Relaxed structures: P63/mmc Ru(0001) on P-6m2 WC(10-10)

6 cells of Ru(0001) on 5 of WC(10-10), with [11-20] along [0001]; the film is strained by +5.0% and +3.6% in the plane and −2.0% along its normal. The learned potential PET-MAD placed the film on the substrate, for up to three pairs of terminations. DFT then relaxed up to 6 Å on each side of the interface, with the rest of the substrate held and the rest of the film rigid, and the same atoms of each slab alone.

The interface (C25Ru36W25), relaxed in r2SCAN+rVV10:
86
Lattice="2.8329 0 0 0 14.5245 0 0 0 36" pbc="T T F"
W 2.83 0 6.555
W 2.83 2.905 6.555
W 2.83 5.809 6.555
W 2.83 8.714 6.555
W 2.83 11.619 6.555
C 1.413 1.452 7.281
C 1.413 4.357 7.281
C 1.413 7.262 7.281
C 1.413 10.167 7.281
C 1.413 13.072 7.281
W 2.831 1.452 8.986
W 2.831 4.357 8.986
W 2.831 7.262 8.986
W 2.831 10.167 8.986
W 2.831 13.072 8.986
C 1.411 0 9.842
C 1.411 2.905 9.842
C 1.411 5.81 9.842
C 1.411 8.715 9.842
C 1.411 11.62 9.842
W 0 0 11.516
W 0 2.905 11.516
W 0 5.81 11.516
W 0 8.715 11.516
W 0 11.62 11.516
C 1.416 1.452 12.355
C 1.416 4.357 12.355
C 1.416 7.262 12.355
C 1.416 10.167 12.355
C 1.416 13.072 12.355
W 0 1.461 14.039
W 0 4.349 14.045
W 0 7.258 14.018
W 0 10.168 14.027
W 0 13.07 14.018
C 1.417 0.004 14.854
C 1.417 2.904 14.9
C 1.417 5.802 14.866
C 1.417 8.714 14.86
C 1.417 11.618 14.868
W 0 5.809 16.536
W 0 8.695 16.531
W 0 11.629 16.547
W 0 14.522 16.518
W 0 2.892 16.587
C 1.417 7.269 17.175
C 1.417 13.072 17.202
C 1.416 1.402 17.416
C 1.417 10.139 17.384
C 1.417 4.385 17.491
Ru 0 10.2 18.958
Ru 1.417 2.823 19.055
Ru 0 5.165 19.13
Ru 1.417 7.544 19.143
Ru 1.417 12.547 19.137
Ru 0 0.474 19.178
Ru 1.417 9.286 21.128
Ru 0 2.044 21.204
Ru 1.417 4.409 21.197
Ru 0 6.817 21.167
Ru 0 11.664 21.164
Ru 1.417 14.114 21.16
Ru 0 0.392 23.234
Ru 0 5.238 23.249
Ru 1.417 7.663 23.23
Ru 0 10.065 23.212
Ru 1.417 12.498 23.24
Ru 1.417 2.818 23.261
Ru 0 2.005 25.332
Ru 1.417 4.426 25.332
Ru 0 6.846 25.332
Ru 1.417 9.267 25.332
Ru 0 11.688 25.332
Ru 1.417 14.109 25.332
Ru 2.833 0.384 27.436
Ru 1.416 2.805 27.436
Ru 2.833 5.225 27.436
Ru 1.416 7.646 27.436
Ru 2.833 10.067 27.436
Ru 1.416 12.488 27.436
Ru 0 2.009 29.436
Ru 1.416 4.429 29.436
Ru 0 6.85 29.436
Ru 1.416 9.271 29.436
Ru 0 11.692 29.436
Ru 1.416 14.112 29.436

The strained slab of P63/mmc Ru(0001) alone (Ru36), relaxed in r2SCAN+rVV10:
36
Lattice="2.8329 0 0 0 14.5245 0 0 0 24" pbc="T T F"
Ru 0.004 0.335 6.88
Ru 1.42 2.755 6.88
Ru 0.004 5.176 6.88
Ru 1.42 7.597 6.88
Ru 0.004 10.018 6.88
Ru 1.42 12.438 6.88
Ru 0.004 1.952 8.856
Ru 1.42 4.372 8.856
Ru 0.004 6.793 8.856
Ru 1.42 9.214 8.856
Ru 0.004 11.635 8.856
Ru 1.42 14.055 8.856
Ru 0.004 0.34 10.941
Ru 1.42 2.761 10.941
Ru 0.004 5.182 10.941
Ru 1.42 7.603 10.941
Ru 0.004 10.023 10.941
Ru 1.42 12.444 10.941
Ru 0.004 1.952 13.034
Ru 1.42 4.373 13.034
Ru 0.004 6.794 13.034
Ru 1.42 9.215 13.034
Ru 0.004 11.635 13.034
Ru 1.42 14.056 13.034
Ru 0.003 0.331 15.138
Ru 1.42 2.752 15.138
Ru 0.003 5.173 15.138
Ru 1.42 7.594 15.138
Ru 0.003 10.014 15.138
Ru 1.42 12.435 15.138
Ru 0.004 1.956 17.138
Ru 1.42 4.377 17.138
Ru 0.004 6.798 17.138
Ru 1.42 9.218 17.138
Ru 0.004 11.639 17.138
Ru 1.42 14.06 17.138
